Relaxed structures from a DFT study of interstitial Re in Si (Fd-3m)

They can include metastable forms and reference structures, such as a clean host or a free molecule. Learned potentials proposed many of the starting structures, and made any amorphous part.

A periodic cell (ReSi256, charge +1), relaxed in r2SCAN:
257
Lattice="-10.8885 10.8885 10.8885 10.8885 -10.8885 10.8885 10.8885 10.8885 -10.8885" pbc="T T T"
Si 9.515 6.815 -6.793
Si 6.815 9.515 -6.793
Si 8.152 8.153 -5.431
Si 9.525 4.083 -4.084
Si 6.794 6.795 -4.073
Si 12.239 6.794 -4.072
Si 4.082 9.525 -4.084
Si 9.515 9.515 -4.093
Si 6.793 12.239 -4.072
Si 10.888 2.722 -2.723
Si 8.167 5.441 -2.719
Si 13.613 5.439 -2.717
Si 5.441 8.167 -2.719
Si 10.886 8.17 -2.722
Si 2.722 10.888 -2.723
Si 8.17 10.886 -2.722
Si 5.439 13.613 -2.717
Si 9.526 1.361 -1.361
Si 14.971 1.363 -1.36
Si 6.806 4.081 -1.359
Si 12.247 4.081 -1.359
Si 4.08 6.806 -1.359
Si 9.525 6.806 -1.361
Si 1.36 9.527 -1.361
Si 6.806 9.525 -1.361
Si 4.081 12.247 -1.359
Si 1.363 14.971 -1.36
Si 5.443 -0.002 0.004
Si 10.888 0 0
Si 16.333 0.002 0.004
Si 8.165 2.72 0.002
Si 13.609 2.721 0.001
Si 2.756 2.757 -0.035
Si -0.003 5.444 0.004
Si 5.449 5.449 -0.002
Si 10.888 5.445 0
Si 2.72 8.165 0.002
Si 8.167 8.167 0.001
Si 0 10.888 0
Si 5.444 10.888 0
Si 2.721 13.609 0.001
Si 0.002 16.333 0.004
Si 1.408 1.409 1.314
Si 17.703 1.373 1.349
Si 1.373 17.703 1.349
Si 9.528 -1.361 1.361
Si 14.972 -1.359 1.364
Si 6.804 1.359 1.364
Si 12.248 1.361 1.361
Si 4.094 4.095 1.372
Si 9.526 4.083 1.361
Si 14.971 4.082 1.359
Si 1.358 6.805 1.364
Si 6.807 6.807 1.363
Si 12.249 6.805 1.36
Si -1.361 9.528 1.361
Si 4.083 9.527 1.361
Si 9.527 9.528 1.362
Si 1.36 12.249 1.361
Si 6.805 12.249 1.36
Si -1.359 14.972 1.364
Si 4.082 14.971 1.359
Si 5.443 -2.719 2.72
Si 10.888 -2.723 2.722
Si 16.333 -2.719 2.725
Re -0.001 0 2.722
Si 2.735 0 2.722
Si 8.168 0 2.722
Si 13.608 0 2.722
Si 19.041 0 2.722
Si -0.001 2.735 2.722
Si 5.443 2.718 2.725
Si 10.888 2.723 2.722
Si 16.333 2.718 2.72
Si -2.719 5.444 2.72
Si 2.718 5.444 2.725
Si 8.166 5.444 2.723
Si 13.61 5.444 2.722
Si 0 8.168 2.722
Si 5.443 8.166 2.723
Si 10.888 8.166 2.722
Si -2.723 10.888 2.722
Si 2.722 10.888 2.722
Si 8.165 10.888 2.722
Si 0 13.609 2.722
Si 5.443 13.611 2.722
Si -2.719 16.333 2.725
Si 2.718 16.333 2.72
Si 0 19.042 2.722
Si 9.526 -4.083 4.083
Si 14.971 -4.082 4.085
Si 1.408 -1.409 4.131
Si 6.804 -1.359 4.081
Si 12.248 -1.361 4.083
Si -1.409 1.409 4.131
Si 4.073 1.373 4.095
Si 9.528 1.361 4.083
Si 14.972 1.359 4.081
Si 1.373 4.073 4.095
Si 6.805 4.082 4.085
Si 12.25 4.083 4.083
Si -1.359 6.805 4.081
Si 4.082 6.805 4.085
Si 9.527 6.805 4.084
Si -4.084 9.527 4.083
Si 1.36 9.528 4.083
Si 6.805 9.528 4.084
Si -1.361 12.249 4.083
Si 4.083 12.25 4.083
Si -4.083 14.971 4.085
Si 1.358 14.972 4.081
Si 10.888 -5.445 5.445
Si 8.165 -2.72 5.442
Si 13.609 -2.721 5.443
Si 5.443 0.002 5.441
Si 10.888 0 5.445
Si 16.333 -0.002 5.441
Si 8.167 2.721 5.443
Si 13.611 2.72 5.442
Si 0.002 5.444 5.441
Si 5.447 5.447 5.444
Si 10.889 5.445 5.445
Si -2.721 8.165 5.442
Si 2.721 8.167 5.443
Si 8.168 8.168 5.445
Si -5.445 10.888 5.445
Si 0 10.888 5.445
Si 5.444 10.889 5.445
Si -2.722 13.609 5.443
Si 2.72 13.611 5.442
Si -0.003 16.333 5.441
Si 2.757 -2.757 5.479
Si 0 0 5.457
Si 2.735 2.735 5.458
Si -2.758 2.757 5.479
Si 9.525 -6.806 6.805
Si 6.806 -4.081 6.803
Si 12.247 -4.081 6.803
Si 4.094 -1.351 6.817
Si 9.526 -1.361 6.805
Si 1.373 1.373 6.796
Si 6.805 1.363 6.804
Si 12.25 1.361 6.805
Si -1.351 4.095 6.817
Si 4.093 4.094 6.816
Si 9.529 4.081 6.803
Si 14.97 4.081 6.803
Si -4.081 6.806 6.803
Si 1.363 6.805 6.804
Si 6.807 6.808 6.804
Si 12.251 6.806 6.805
Si -6.807 9.525 6.805
Si -1.361 9.527 6.805
Si 4.081 9.529 6.803
Si 9.529 9.53 6.806
Si -4.082 12.247 6.803
Si 1.36 12.25 6.805
Si 6.806 12.251 6.805
Si 4.08 14.97 6.803
Si 8.167 -5.441 8.163
Si 13.613 -5.439 8.161
Si 5.449 -2.725 8.172
Si 10.888 -2.723 8.167
Si 2.718 0.002 8.166
Si 8.166 0 8.166
Si 0.002 2.718 8.166
Si 5.447 2.721 8.169
Si 10.888 2.722 8.167
Si -2.725 5.449 8.172
Si 2.721 5.447 8.169
Si 8.163 5.439 8.161
Si 13.609 5.441 8.164
Si -5.442 8.167 8.163
Si 0 8.166 8.166
Si 5.439 8.164 8.161
Si 10.89 8.17 8.167
Si -2.723 10.888 8.167
Si 2.722 10.889 8.167
Si 8.17 10.891 8.167
Si -5.44 13.613 8.161
Si 5.441 13.61 8.164
Si 9.515 -9.515 9.537
Si 6.794 -6.795 9.517
Si 12.239 -6.794 9.516
Si 4.08 -4.081 9.529
Si 9.525 -4.083 9.528
Si 1.358 -1.359 9.527
Si 6.807 -1.359 9.53
Si -1.359 1.359 9.527
Si 4.082 1.363 9.528
Si 9.527 1.362 9.527
Si -4.081 4.081 9.529
Si 1.363 4.082 9.528
Si 6.807 4.082 9.53
Si -6.795 6.795 9.517
Si -1.359 6.807 9.53
Si 4.082 6.808 9.53
Si 9.537 6.794 9.516
Si -9.516 9.515 9.537
Si -4.083 9.525 9.528
Si 1.361 9.528 9.527
Si 6.793 9.538 9.516
Si -6.794 12.239 9.516
Si 8.152 -8.153 10.875
Si 5.441 -5.441 10.889
Si 2.72 -2.72 10.888
Si 8.167 -2.721 10.89
Si 0 0 10.89
Si 5.443 0 10.888
Si -2.721 2.72 10.888
Si 2.721 2.721 10.89
Si 8.168 2.723 10.89
Si -5.442 5.441 10.889
Si 0 5.444 10.888
Si 5.439 5.439 10.886
Si 8.131 8.131 10.854
Si -8.153 8.153 10.875
Si -2.722 8.167 10.89
Si 2.722 8.168 10.89
Si 9.515 -6.815 12.237
Si 6.806 -4.083 12.248
Si 4.083 -1.361 12.249
Si 6.805 1.362 12.25
Si -1.361 4.083 12.249
Si -4.083 6.806 12.248
Si 1.361 6.805 12.25
Si -6.816 9.515 12.237
Si 9.479 9.48 12.202
Si 1.36 1.361 12.251
Si 4.081 4.081 12.252
Si 6.793 6.794 12.26
Si 5.444 -2.723 13.61
Si 2.722 0 13.611
Si 0 2.723 13.611
Si 5.444 2.722 13.611
Si -2.723 5.445 13.61
Si 2.722 5.445 13.611
Si 6.793 -6.794 14.961
Si 4.081 -4.081 14.97
Si 1.36 -1.361 14.971
Si -1.361 1.361 14.971
Si 4.083 1.361 14.973
Si -4.082 4.081 14.97
Si 1.36 4.083 14.973
Si -6.794 6.794 14.961
Si 5.439 -5.439 16.335
Si 2.721 -2.721 16.332
Si 0 0 16.331
Si -2.722 2.721 16.332
Si 2.72 2.72 16.334
Si -5.44 5.439 16.335
Si 5.441 5.441 16.332
Si 1.358 1.359 17.694
Si 4.08 4.081 17.693
Si 2.718 -0.002 19.055
Si -0.003 2.718 19.055
Si -0.001 0 21.764

A periodic cell (ReSi256, net moment 1 μB), relaxed in r2SCAN:
257
Lattice="-10.8885 10.8885 10.8885 10.8885 -10.8885 10.8885 10.8885 10.8885 -10.8885" pbc="T T T"
Si 9.545 9.537 -9.532
Si 10.886 8.166 -8.166
Si 8.169 10.886 -8.168
Si 6.809 9.525 -6.807
Si 12.194 9.575 -6.75
Si 5.444 5.445 -5.445
Si 8.173 8.162 -5.45
Si 5.446 10.886 -5.446
Si 10.855 10.918 -5.411
Si 8.16 13.614 -5.441
Si 9.523 4.077 -4.079
Si 14.965 4.073 -4.073
Si 6.808 6.805 -4.086
Si 12.245 6.796 -4.101
Si 4.084 9.528 -4.083
Si 9.515 9.522 -4.071
Si 6.802 12.248 -4.082
Si 4.082 14.973 -4.082
Si 5.446 2.726 -2.728
Si 10.89 2.72 -2.721
Si 16.335 2.719 -2.716
Si 2.721 5.443 -2.721
Si 8.166 5.445 -2.722
Si 13.608 5.447 -2.725
Si 5.445 8.166 -2.723
Si 10.894 8.162 -2.729
Si 2.722 10.889 -2.721
Si 8.158 10.889 -2.714
Si 5.442 13.608 -2.722
Si 2.724 16.336 -2.719
Si 4.076 1.372 -1.37
Si 9.529 1.359 -1.361
Si 14.971 1.359 -1.358
Si 1.362 4.082 -1.357
Si 6.805 4.084 -1.361
Si 12.249 4.084 -1.362
Si 4.083 6.805 -1.361
Si 9.53 6.805 -1.364
Si 1.36 9.528 -1.361
Si 6.8 9.527 -1.356
Si 9.526 12.248 -1.358
Si 4.081 12.251 -1.357
Si 6.809 14.965 -1.365
Si 4.087 17.684 -1.342
Si 10.886 -0.002 0.002
Si 16.333 -0.001 0.002
Si 2.72 2.718 0.006
Si 8.172 2.726 -0.002
Si 13.609 2.722 0
Si 0.002 5.444 0.003
Si 5.443 5.443 0.001
Si 10.889 5.445 0
Si 2.722 8.166 0
Si 8.167 8.166 -0.001
Si 0.001 10.89 0.001
Si 5.441 10.889 0.003
Si 2.724 13.615 0.006
Si 5.448 16.318 -0.004
Si 1.306 17.646 1.307
Si 9.523 -1.363 1.363
Si 14.972 -1.362 1.362
Si 1.363 1.346 1.364
Si 6.814 1.372 1.368
Si 12.248 1.36 1.362
Si 17.695 1.36 1.362
Si -1.358 4.082 1.363
Si 4.082 4.081 1.362
Si 9.53 4.086 1.362
Si 14.971 4.084 1.36
Si 1.362 6.805 1.363
Si 6.806 6.805 1.361
Si 12.25 6.806 1.361
Si -1.362 9.528 1.361
Si 4.081 9.528 1.363
Si 9.527 9.528 1.361
Si 1.361 12.252 1.362
Si 6.802 12.251 1.363
Si 4.08 14.987 1.364
Re 2.721 -2.722 2.722
Si 5.446 -2.722 2.722
Si 10.887 -2.722 2.722
Si 16.333 -2.722 2.722
Si 2.722 -0.012 2.723
Si 8.163 -0.003 2.725
Si 13.61 0 2.722
Si 0.005 2.718 2.72
Si 5.438 2.718 2.724
Si 10.888 2.722 2.724
Si 16.332 2.722 2.721
Si -2.722 5.443 2.722
Si 2.722 5.443 2.722
Si 8.165 5.443 2.723
Si 13.61 5.445 2.722
Si -0.001 8.166 2.722
Si 5.444 8.166 2.723
Si 10.888 8.166 2.722
Si -2.722 10.889 2.723
Si 2.722 10.889 2.722
Si 8.165 10.889 2.722
Si 0.005 13.615 2.724
Si 5.438 13.615 2.72
Si -2.719 16.336 2.725
Si 2.722 16.345 2.722
Si 4.137 -4.131 4.138
Si 9.523 -4.081 4.082
Si 14.972 -4.082 4.083
Si 6.786 -1.351 4.088
Si 12.249 -1.362 4.083
Si 4.08 1.346 4.081
Si -1.371 1.372 4.077
Si 9.526 1.36 4.083
Si 14.972 1.36 4.083
Si 1.361 4.081 4.083
Si 6.802 4.082 4.082
Si 12.25 4.084 4.085
Si -1.362 6.805 4.084
Si 4.081 6.805 4.082
Si 9.527 6.805 4.084
Si -4.084 9.528 4.084
Si 1.362 9.528 4.082
Si 6.806 9.528 4.084
Si -1.358 12.251 4.082
Si 4.082 12.252 4.083
Si -4.082 14.973 4.083
Si 1.363 14.987 4.081
Si -1.343 17.684 4.088
Si 10.886 -5.442 5.443
Si 2.722 -2.722 5.447
Si 8.158 -2.718 5.439
Si 13.61 -2.722 5.445
Si 5.448 0.015 5.449
Si 10.887 -0.001 5.443
Si 2.724 2.718 5.439
Si 8.166 2.724 5.443
Si 13.611 2.722 5.445
Si -5.446 5.445 5.445
Si 0.001 5.443 5.444
Si 5.441 5.444 5.442
Si 10.89 5.447 5.447
Si -2.724 8.166 5.446
Si 2.722 8.166 5.445
Si 8.167 8.167 5.446
Si -5.447 10.886 5.447
Si 0.002 10.889 5.442
Si 5.443 10.89 5.444
Si -2.723 13.608 5.443
Si 2.72 13.615 5.439
Si -0.005 16.318 5.449
Si 5.477 -5.474 5.478
Si 9.529 -6.804 6.806
Si 14.971 -6.803 6.803
Si 6.817 -4.078 6.817
Si 12.248 -4.083 6.806
Si 4.087 -1.351 6.787
Si 9.524 -1.361 6.802
Si 1.367 1.372 6.815
Si 6.809 1.368 6.81
Si 12.249 1.359 6.803
Si -1.361 4.084 6.805
Si 4.081 4.082 6.802
Si 9.526 4.085 6.803
Si -4.087 6.805 6.809
Si 1.36 6.805 6.806
Si 6.8 6.806 6.801
Si 12.251 6.808 6.81
Si -6.807 9.525 6.81
Si -1.357 9.527 6.801
Si 4.083 9.528 6.806
Si 9.53 9.528 6.809
Si -4.083 12.248 6.803
Si 6.805 12.249 6.805
Si 1.362 12.251 6.802
Si 10.89 -8.164 8.166
Si 8.174 -5.445 8.175
Si 5.438 -2.718 8.159
Si 10.887 -2.721 8.165
Si 2.724 -0.003 8.164
Si 8.166 0 8.167
Si -0.003 2.726 8.173
Si 5.442 2.724 8.167
Si 10.885 2.719 8.161
Si -2.722 5.445 8.166
Si 2.722 5.443 8.166
Si 8.158 5.444 8.159
Si -5.451 8.162 8.174
Si -0.002 8.166 8.168
Si 5.445 8.167 8.168
Si 10.894 8.17 8.174
Si -8.169 10.886 8.17
Si -2.715 10.889 8.159
Si 2.721 10.889 8.166
Si 8.166 10.888 8.166
Si 9.523 -9.521 9.523
Si 6.805 -6.804 9.53
Si 4.081 -4.081 9.524
Si 9.532 -4.082 9.533
Si 1.362 -1.363 9.524
Si 6.801 -1.361 9.525
Si 4.082 1.36 9.527
Si 9.527 1.36 9.528
Si 1.361 4.086 9.53
Si 6.802 4.085 9.527
Si 12.255 4.073 9.518
Si -1.365 6.805 9.531
Si 4.084 6.805 9.528
Si 9.515 6.811 9.516
Si -9.532 9.537 9.546
Si -4.072 9.522 9.516
Si 1.36 9.528 9.528
Si 6.808 9.528 9.531
Si 10.884 -10.874 10.885
Si 8.165 -8.164 10.891
Si 5.442 -5.442 10.886
Si 2.722 -2.722 10.888
Si 8.164 -2.721 10.887
Si 0.001 -0.003 10.886
Si 5.442 -0.001 10.888
Si -2.722 2.72 10.891
Si 2.723 2.722 10.889
Si 8.16 2.719 10.886
Si -0.001 5.445 10.89
Si 5.446 5.447 10.891
Si 10.855 5.414 10.856
Si -8.167 8.166 10.887
Si -2.73 8.162 10.895
Si 2.722 8.166 10.888
Si 8.173 8.17 10.895
Si -5.412 10.918 10.856
Si 6.805 -4.083 12.249
Si 4.082 -1.362 12.249
Si 1.361 1.36 12.249
Si -4.102 6.796 12.245
Si -6.751 9.575 12.195
Si 6.802 1.359 12.25
Si -1.363 4.084 12.25
Si 4.084 4.084 12.25
Si 9.517 4.072 12.256
Si 1.36 6.806 12.25
Si 6.809 6.808 12.251
Si 5.444 -2.722 13.611
Si 2.722 0 13.611
Si -0.001 2.722 13.61
Si 5.444 2.722 13.612
Si -2.726 5.447 13.609
Si 2.722 5.445 13.611
Si 6.802 -6.803 14.972
Si 4.082 -4.082 14.972
Si 1.361 -1.362 14.972
Si -1.359 1.359 14.972
Si 4.082 1.36 14.973
Si -4.074 4.072 14.966
Si 1.359 4.084 14.971
Si 2.722 -2.722 16.334
Si 0.001 -0.001 16.334
Si -2.717 2.719 16.336
Si 2.72 2.722 16.333
Si 1.361 1.36 17.695

A periodic cell (ReSi256, charge -1, net moment 2 μB), relaxed in r2SCAN:
257
Lattice="-10.8885 10.8885 10.8885 10.8885 -10.8885 10.8885 10.8885 10.8885 -10.8885" pbc="T T T"
Si 9.551 9.524 -9.523
Si 10.905 8.166 -8.166
Si 8.175 10.882 -8.168
Si 9.551 6.809 -6.809
Si 6.81 9.527 -6.805
Si 5.445 5.447 -5.446
Si 10.885 5.442 -5.441
Si 8.175 8.164 -5.45
Si 5.447 10.887 -5.445
Si 9.527 4.083 -4.083
Si 14.969 4.073 -4.072
Si 6.809 6.808 -4.087
Si 12.252 6.809 -4.108
Si 4.083 9.528 -4.083
Si 9.516 9.526 -4.072
Si 6.802 12.251 -4.081
Si 4.079 14.976 -4.078
Si 5.445 2.729 -2.728
Si 10.889 2.723 -2.722
Si 16.333 2.715 -2.715
Si 2.72 5.443 -2.721
Si 8.166 5.446 -2.722
Si 13.607 5.45 -2.731
Si 5.445 8.165 -2.722
Si 10.893 8.164 -2.731
Si 2.722 10.89 -2.721
Si 8.159 10.89 -2.715
Si 5.441 13.612 -2.721
Si 2.724 16.339 -2.712
Si 4.081 1.371 -1.371
Si 9.529 1.363 -1.362
Si 14.972 1.357 -1.356
Si 1.363 4.079 -1.356
Si 6.806 4.086 -1.362
Si 12.251 4.088 -1.365
Si 4.083 6.804 -1.36
Si 9.531 6.808 -1.365
Si 1.36 9.529 -1.36
Si 6.8 9.528 -1.356
Si 4.079 12.254 -1.356
Si 5.473 0.03 -0.029
Si 10.884 -0.002 0.002
Si 16.334 -0.003 0.003
Si 2.719 2.713 0.006
Si 8.172 2.729 -0.001
Si 13.608 2.723 -0.001
Si 0.002 5.442 0.003
Si 5.441 5.441 0.002
Si 10.89 5.447 -0.001
Si 2.721 8.166 0.001
Si 8.166 8.165 -0.001
Si 0.001 10.892 0.002
Si 5.441 10.891 0.003
Si 2.724 13.62 0.007
Si 4.141 -1.303 1.304
Si 1.302 17.636 1.304
Si 9.52 -1.362 1.362
Si 14.972 -1.363 1.363
Si 1.364 1.336 1.365
Si 6.814 1.371 1.363
Si 12.247 1.361 1.361
Si 17.697 1.357 1.365
Si -1.358 4.079 1.364
Si 4.081 4.077 1.362
Si 9.531 4.088 1.361
Si 14.971 4.083 1.36
Si 1.361 6.804 1.363
Si 6.804 6.804 1.361
Si 12.25 6.807 1.36
Si -1.362 9.529 1.361
Si 4.081 9.529 1.363
Si 9.526 9.528 1.36
Si 1.361 12.256 1.362
Si 6.8 12.254 1.365
Si 4.078 14.997 1.365
Re 2.721 -2.722 2.723
Si 5.425 -2.722 2.723
Si 10.884 -2.722 2.723
Si 16.335 -2.722 2.723
Si 2.721 -0.018 2.722
Si 8.156 -0.006 2.725
Si 13.61 0 2.723
Si 0.005 2.712 2.72
Si 5.437 2.713 2.725
Si 10.886 2.721 2.724
Si 16.333 2.721 2.721
Si -2.722 5.443 2.721
Si 2.721 5.441 2.723
Si 8.165 5.443 2.724
Si 13.61 5.444 2.723
Si -0.001 8.166 2.723
Si 5.443 8.166 2.723
Si 10.887 8.166 2.723
Si -2.722 10.89 2.724
Si 2.721 10.892 2.723
Si 8.164 10.89 2.721
Si 0.005 13.62 2.725
Si 5.437 13.62 2.72
Si -2.714 16.339 2.725
Si 2.721 16.351 2.723
Si 4.14 -4.141 4.142
Si 9.52 -4.082 4.083
Si 14.972 -4.082 4.082
Si 6.779 -1.365 4.08
Si 12.247 -1.363 4.082
Si 1.302 -1.303 4.141
Si 4.078 1.336 4.08
Si -1.372 1.371 4.082
Si 9.522 1.357 4.081
Si 14.972 1.361 4.084
Si 1.361 4.077 4.083
Si 6.8 4.079 4.081
Si 12.248 4.083 4.085
Si -1.362 6.804 4.084
Si 4.081 6.804 4.082
Si 9.526 6.805 4.085
Si -4.084 9.528 4.085
Si 1.362 9.529 4.082
Si 6.804 9.529 4.084
Si -1.358 12.254 4.081
Si 4.081 12.256 4.083
Si -4.08 14.976 4.081
Si 1.364 14.997 4.08
Si 10.884 -5.442 5.443
Si 2.721 -2.722 5.426
Si 8.156 -2.72 5.439
Si 13.61 -2.722 5.445
Si 5.446 0.002 5.447
Si 10.885 -0.003 5.442
Si -2.73 2.729 5.446
Si 2.724 2.713 5.439
Si 8.164 2.721 5.443
Si 13.611 2.723 5.446
Si -5.448 5.447 5.447
Si 0.001 5.441 5.443
Si 5.441 5.442 5.442
Si 10.889 5.446 5.448
Si -2.724 8.165 5.446
Si 2.721 8.166 5.445
Si 8.166 8.168 5.446
Si -5.447 10.887 5.448
Si 0.002 10.891 5.442
Si 5.441 10.892 5.443
Si -2.722 13.612 5.443
Si 2.719 13.62 5.439
Si 5.473 -5.474 5.474
Si -0.03 0.029 5.475
Si 9.529 -6.807 6.807
Si 14.972 -6.801 6.801
Si 6.814 -4.082 6.816
Si 12.247 -4.084 6.806
Si 4.078 -1.365 6.781
Si 9.522 -1.364 6.802
Si 1.362 1.371 6.816
Si 6.804 1.361 6.806
Si 12.247 1.356 6.801
Si -1.364 4.086 6.807
Si 4.079 4.079 6.802
Si 9.525 4.082 6.803
Si -4.089 6.808 6.81
Si 1.36 6.804 6.806
Si 6.8 6.804 6.801
Si 12.249 6.806 6.812
Si -6.807 9.527 6.812
Si -1.357 9.529 6.801
Si 4.083 9.529 6.806
Si 9.531 9.525 6.81
Si 6.806 12.247 6.808
Si -4.083 12.251 6.803
Si 1.363 12.254 6.802
Si 10.889 -8.167 8.168
Si 8.172 -5.446 8.174
Si 5.437 -2.719 8.157
Si 10.886 -2.721 8.166
Si 2.724 -0.006 8.157
Si 8.164 -0.002 8.166
Si -0.003 2.729 8.174
Si 5.441 2.721 8.166
Si 10.886 2.715 8.16
Si -2.724 5.446 8.168
Si 2.722 5.443 8.166
Si 8.158 5.443 8.16
Si -5.451 8.164 8.177
Si -0.003 8.165 8.168
Si 5.445 8.168 8.168
Si 10.893 8.169 8.177
Si -8.17 10.883 8.176
Si -2.716 10.89 8.16
Si 2.72 10.89 8.166
Si 8.166 10.887 8.168
Si 9.526 -9.527 9.528
Si 6.806 -6.807 9.531
Si 4.081 -4.082 9.522
Si 9.531 -4.084 9.533
Si 1.361 -1.362 9.522
Si 6.8 -1.364 9.524
Si -1.364 1.363 9.531
Si 4.079 1.357 9.524
Si 9.525 1.358 9.526
Si -4.084 4.083 9.528
Si 1.359 4.088 9.533
Si 6.801 4.082 9.527
Si 12.25 4.073 9.518
Si -1.366 6.808 9.532
Si 4.083 6.805 9.528
Si 9.516 6.807 9.518
Si -4.074 9.526 9.518
Si 1.359 9.528 9.528
Si 6.808 9.525 9.532
Si -6.81 6.809 9.553
Si -9.525 9.524 9.553
Si 10.885 -10.886 10.887
Si 8.166 -8.167 10.891
Si 5.441 -5.442 10.885
Si 2.721 -2.722 10.885
Si 8.164 -2.721 10.887
Si 0.001 -0.002 10.886
Si 5.441 -0.003 10.887
Si -2.724 2.723 10.891
Si 2.722 2.721 10.888
Si 8.159 2.715 10.888
Si -5.443 5.442 10.887
Si -0.003 5.447 10.892
Si 5.447 5.446 10.891
Si 10.858 5.415 10.859
Si -8.168 8.166 10.907
Si -2.733 8.164 10.895
Si 2.721 8.166 10.889
Si 8.175 8.169 10.895
Si 6.804 -4.084 12.249
Si 4.081 -1.363 12.249
Si 1.36 1.361 12.249
Si 6.8 1.356 12.249
Si 4.083 4.083 12.25
Si -1.366 4.087 12.253
Si 9.516 4.073 12.252
Si -4.109 6.809 12.254
Si 1.358 6.807 12.252
Si 6.81 6.806 12.251
Si 5.443 -2.722 13.611
Si 2.721 0 13.611
Si -0.003 2.723 13.61
Si 5.445 2.723 13.612
Si 2.721 5.444 13.611
Si -2.733 5.45 13.609
Si 6.8 -6.801 14.973
Si 4.081 -4.082 14.974
Si 1.362 -1.363 14.974
Si -1.358 1.356 14.973
Si 4.083 1.361 14.973
Si -4.074 4.073 14.971
Si 1.359 4.083 14.973
Si 2.721 -2.722 16.337
Si 0.002 -0.003 16.335
Si -2.716 2.715 16.335
Si 2.72 2.721 16.335
Si 1.363 1.357 17.699
